Relaxed structures from a DFT study of CN adsorbed on Al/Co-terminated CoAl(110)

They can include metastable forms and reference structures, such as a clean host or a free molecule. Learned potentials proposed many of the starting structures, and made any amorphous part.

A slab (Al32CCo32N), relaxed in rev-vdW-DF2 with the first 32 atoms held:
66
Lattice="9.8332 0 0 -3.2777 9.2708 0 0 0 22.5" pbc="T T F"
Al 0 0 6
Co 2.458 0 6
Al 4.917 0 6
Co 7.375 0 6
Co -0.819 2.318 6
Al 1.639 2.318 6
Co 4.097 2.318 6
Al 6.555 2.318 6
Al -1.639 4.635 6
Co 0.819 4.635 6
Al 3.278 4.635 6
Co 5.736 4.635 6
Co -2.458 6.953 6
Al 0 6.953 6
Co 2.458 6.953 6
Al 4.917 6.953 6
Co 0.819 1.159 8.007
Al 3.278 1.159 8.007
Co 5.736 1.159 8.007
Al 8.194 1.159 8.007
Al 0 3.477 8.007
Co 2.458 3.477 8.007
Al 4.917 3.477 8.007
Co 7.375 3.477 8.007
Co -0.819 5.794 8.007
Al 1.639 5.794 8.007
Co 4.097 5.794 8.007
Al 6.555 5.794 8.007
Al -1.639 8.112 8.007
Co 0.819 8.112 8.007
Al 3.278 8.112 8.007
Co 5.736 8.112 8.007
Al 0.002 0.004 10.02
Co 2.45 0 9.999
Al 4.907 0.006 10.019
Co 7.383 0.003 10.007
Co -0.816 2.314 9.995
Al 1.637 2.319 10.013
Co 4.088 2.323 9.993
Al 6.551 2.318 9.995
Al -1.627 4.628 10.011
Co 0.826 4.634 9.995
Al 3.28 4.639 10.033
Co 5.742 4.649 10.026
Co 2.465 6.947 10.013
Co 7.359 6.95 10.017
Al -0.002 6.955 10
Al 4.914 6.951 10.014
Co 0.813 1.178 11.941
Co 5.72 1.211 11.93
Co 7.356 3.442 11.914
Co 2.438 3.466 11.944
Co -0.798 5.821 11.919
Co 0.769 8.104 11.937
Co 4.044 5.876 11.999
Co 5.631 8.121 11.999
Al 3.272 1.154 12.138
Al -0.027 3.494 12.132
Al 4.897 3.503 12.119
Al 1.625 5.798 12.143
Al -1.687 8.108 12.131
Al 3.181 8.195 12.117
Al 8.178 1.174 12.152
Al 6.662 5.713 12.173
C 5.289 6.964 13.33
N 5.239 5.834 13.821

A slab (Al32CCo32N), relaxed in rev-vdW-DF2 with the first 32 atoms held:
66
Lattice="9.8332 0 0 -3.2777 9.2708 0 0 0 22.5" pbc="T T F"
Al 0 0 6
Co 2.458 0 6
Al 4.917 0 6
Co 7.375 0 6
Co -0.819 2.318 6
Al 1.639 2.318 6
Co 4.097 2.318 6
Al 6.555 2.318 6
Al -1.639 4.635 6
Co 0.819 4.635 6
Al 3.278 4.635 6
Co 5.736 4.635 6
Co -2.458 6.953 6
Al 0 6.953 6
Co 2.458 6.953 6
Al 4.917 6.953 6
Co 0.819 1.159 8.007
Al 3.278 1.159 8.007
Co 5.736 1.159 8.007
Al 8.194 1.159 8.007
Al 0 3.477 8.007
Co 2.458 3.477 8.007
Al 4.917 3.477 8.007
Co 7.375 3.477 8.007
Co -0.819 5.794 8.007
Al 1.639 5.794 8.007
Co 4.097 5.794 8.007
Al 6.555 5.794 8.007
Al -1.639 8.112 8.007
Co 0.819 8.112 8.007
Al 3.278 8.112 8.007
Co 5.736 8.112 8.007
Al 0.002 0.003 10.013
Al 4.915 0.004 9.994
Co -0.811 2.313 10.013
Al 1.637 2.315 10.033
Co 4.089 2.325 9.993
Al 6.547 2.325 10.019
Co 0.823 4.63 9.995
Al 3.276 4.638 10.013
Co 5.733 4.643 10
Al 8.192 4.636 9.999
Al 0.011 6.944 10.011
Co -2.46 6.969 10.018
Co 2.463 6.952 9.995
Al 4.914 6.95 10.02
Co -0.83 9.261 10.027
Co 4.098 9.263 10.007
Co 5.682 1.157 11.93
Co 2.462 3.501 11.944
Co 7.365 3.527 11.936
Co -0.839 5.763 11.918
Co 4.076 5.794 11.941
Co 0.847 8.144 11.913
Co 0.724 1.18 11.997
Co 5.693 8.209 11.998
Al 3.247 1.17 12.12
Al 8.084 1.223 12.119
Al -0.008 3.488 12.143
Al 4.919 3.483 12.138
Al 1.613 5.814 12.132
Al 6.542 5.841 12.132
Al -1.525 8.038 12.174
Al 3.258 8.122 12.152
C 6.669 8.918 13.329
N 1.163 0.07 13.82

A slab (Al32CCo32N), relaxed in rev-vdW-DF2 with the first 32 atoms held:
66
Lattice="9.8332 0 0 -3.2777 9.2708 0 0 0 22.5" pbc="T T F"
Al 0 0 6
Co 2.458 0 6
Al 4.917 0 6
Co 7.375 0 6
Co -0.819 2.318 6
Al 1.639 2.318 6
Co 4.097 2.318 6
Al 6.555 2.318 6
Al -1.639 4.635 6
Co 0.819 4.635 6
Al 3.278 4.635 6
Co 5.736 4.635 6
Co -2.458 6.953 6
Al 0 6.953 6
Co 2.458 6.953 6
Al 4.917 6.953 6
Co 0.819 1.159 8.007
Al 3.278 1.159 8.007
Co 5.736 1.159 8.007
Al 8.194 1.159 8.007
Al 0 3.477 8.007
Co 2.458 3.477 8.007
Al 4.917 3.477 8.007
Co 7.375 3.477 8.007
Co -0.819 5.794 8.007
Al 1.639 5.794 8.007
Co 4.097 5.794 8.007
Al 6.555 5.794 8.007
Al -1.639 8.112 8.007
Co 0.819 8.112 8.007
Al 3.278 8.112 8.007
Co 5.736 8.112 8.007
Al 4.915 0.002 10.013
Co 7.372 0.008 9.999
Al 9.831 0.001 9.999
Co -0.822 2.333 10.017
Al 1.649 2.309 10.011
Co 4.102 2.317 9.995
Al 6.552 2.315 10.02
Al -1.639 4.638 10.013
Co 0.808 4.626 10.027
Al 3.275 4.64 9.994
Co 5.736 4.627 10.007
Co -2.45 6.949 10.014
Al -0.002 6.951 10.034
Co 2.45 6.96 9.993
Al 4.908 6.96 10.019
Co -0.816 9.266 9.996
Co 0.8 1.129 11.919
Co 5.716 1.159 11.94
Co 2.486 3.508 11.913
Co 4.042 5.792 11.93
Co 0.824 8.137 11.945
Co 5.727 8.162 11.936
Co 7.332 3.572 11.999
Co -0.916 5.815 11.997
Al 3.252 1.179 12.132
Al 8.181 1.206 12.131
Al 1.607 5.805 12.12
Al 6.444 5.858 12.118
Al -1.646 8.124 12.142
Al 3.281 8.119 12.138
Al 0.112 3.404 12.175
Al 4.898 3.487 12.152
C 8.307 4.283 13.329
N -0.478 4.707 13.823

A slab (Al32CCo32N), relaxed in rev-vdW-DF2 with the first 32 atoms held:
66
Lattice="9.8332 0 0 -3.2777 9.2708 0 0 0 22.5" pbc="T T F"
Al 0 0 6
Co 2.458 0 6
Al 4.917 0 6
Co 7.375 0 6
Co -0.819 2.318 6
Al 1.639 2.318 6
Co 4.097 2.318 6
Al 6.555 2.318 6
Al -1.639 4.635 6
Co 0.819 4.635 6
Al 3.278 4.635 6
Co 5.736 4.635 6
Co -2.458 6.953 6
Al 0 6.953 6
Co 2.458 6.953 6
Al 4.917 6.953 6
Co 0.819 1.159 8.007
Al 3.278 1.159 8.007
Co 5.736 1.159 8.007
Al 8.194 1.159 8.007
Al 0 3.477 8.007
Co 2.458 3.477 8.007
Al 4.917 3.477 8.007
Co 7.375 3.477 8.007
Co -0.819 5.794 8.007
Al 1.639 5.794 8.007
Co 4.097 5.794 8.007
Al 6.555 5.794 8.007
Al -1.639 8.112 8.007
Co 0.819 8.112 8.007
Al 3.278 8.112 8.007
Co 5.736 8.112 8.007
Al 0.006 0.004 10.026
Co 2.464 0.009 10.029
Co -0.812 2.328 10.022
Al 1.639 2.318 9.989
Co 4.09 2.31 10.029
Al 6.556 2.317 9.991
Co 0.812 4.625 10.022
Al 3.276 4.628 10.026
Co 5.728 4.639 9.996
Al 8.182 4.644 10.018
Co 2.467 6.945 9.993
Al 0.001 6.953 9.991
Al 4.918 6.952 10.011
Co 7.369 6.959 9.996
Al 1.651 9.262 10.018
Co 4.108 9.265 9.993
Co 5.79 1.173 11.921
Co 7.334 3.454 11.923
Co -0.812 5.841 11.923
Co 4.106 5.8 11.942
Co 0.824 8.056 11.922
Co 5.734 8.102 11.942
Co 0.877 1.22 11.965
Co 2.42 3.402 11.965
Al 8.215 1.16 12.121
Al 4.904 3.469 12.13
Al 1.645 5.775 12.121
Al 6.57 5.784 12.13
Al -1.636 8.126 12.13
Al 3.271 8.117 12.127
Al 3.428 1.053 12.245
Al -0.132 3.57 12.215
C 2.119 1.978 13.414
N 1.092 2.704 13.448

A slab (Al32CCo32N), relaxed in rev-vdW-DF2 with the first 32 atoms held:
66
Lattice="9.8332 0 0 -3.2777 9.2708 0 0 0 22.5" pbc="T T F"
Al 0 0 6
Co 2.458 0 6
Al 4.917 0 6
Co 7.375 0 6
Co -0.819 2.318 6
Al 1.639 2.318 6
Co 4.097 2.318 6
Al 6.555 2.318 6
Al -1.639 4.635 6
Co 0.819 4.635 6
Al 3.278 4.635 6
Co 5.736 4.635 6
Co -2.458 6.953 6
Al 0 6.953 6
Co 2.458 6.953 6
Al 4.917 6.953 6
Co 0.819 1.159 8.007
Al 3.278 1.159 8.007
Co 5.736 1.159 8.007
Al 8.194 1.159 8.007
Al 0 3.477 8.007
Co 2.458 3.477 8.007
Al 4.917 3.477 8.007
Co 7.375 3.477 8.007
Co -0.819 5.794 8.007
Al 1.639 5.794 8.007
Co 4.097 5.794 8.007
Al 6.555 5.794 8.007
Al -1.639 8.112 8.007
Co 0.819 8.112 8.007
Al 3.278 8.112 8.007
Co 5.736 8.112 8.007
Al 0 0.013 10.012
Co 2.458 0 9.997
Co 7.377 -0.001 10.003
Al 1.627 2.313 10.012
Co 4.087 2.3 9.972
Al 6.558 2.317 10.036
Co 8.986 2.337 10.03
Al -1.637 4.633 10.036
Co 0.821 4.634 10.003
Al 3.275 4.629 10.029
Co 5.732 4.638 10
Co 2.492 6.929 10.03
Co -2.445 6.968 9.972
Al 0.016 6.959 10.004
Al 4.922 6.958 10.029
Al 1.639 9.254 10.004
Co 5.717 1.096 11.922
Co 0.809 1.167 11.944
Co 2.425 3.441 11.934
Co -0.767 5.833 11.923
Co 0.834 8.101 11.938
Co 5.758 8.155 11.934
Al 4.854 3.344 11.991
Al 6.66 5.898 11.991
Al 8.186 1.156 12.148
Al 0 3.486 12.148
Co 7.37 3.48 12.059
Co 4.112 5.784 12.064
Al 3.259 1.123 12.163
Al 1.642 5.788 12.152
Al -1.612 8.142 12.163
Al 3.285 8.111 12.152
C 5.185 5.026 13.291
N 6.201 4.307 13.413
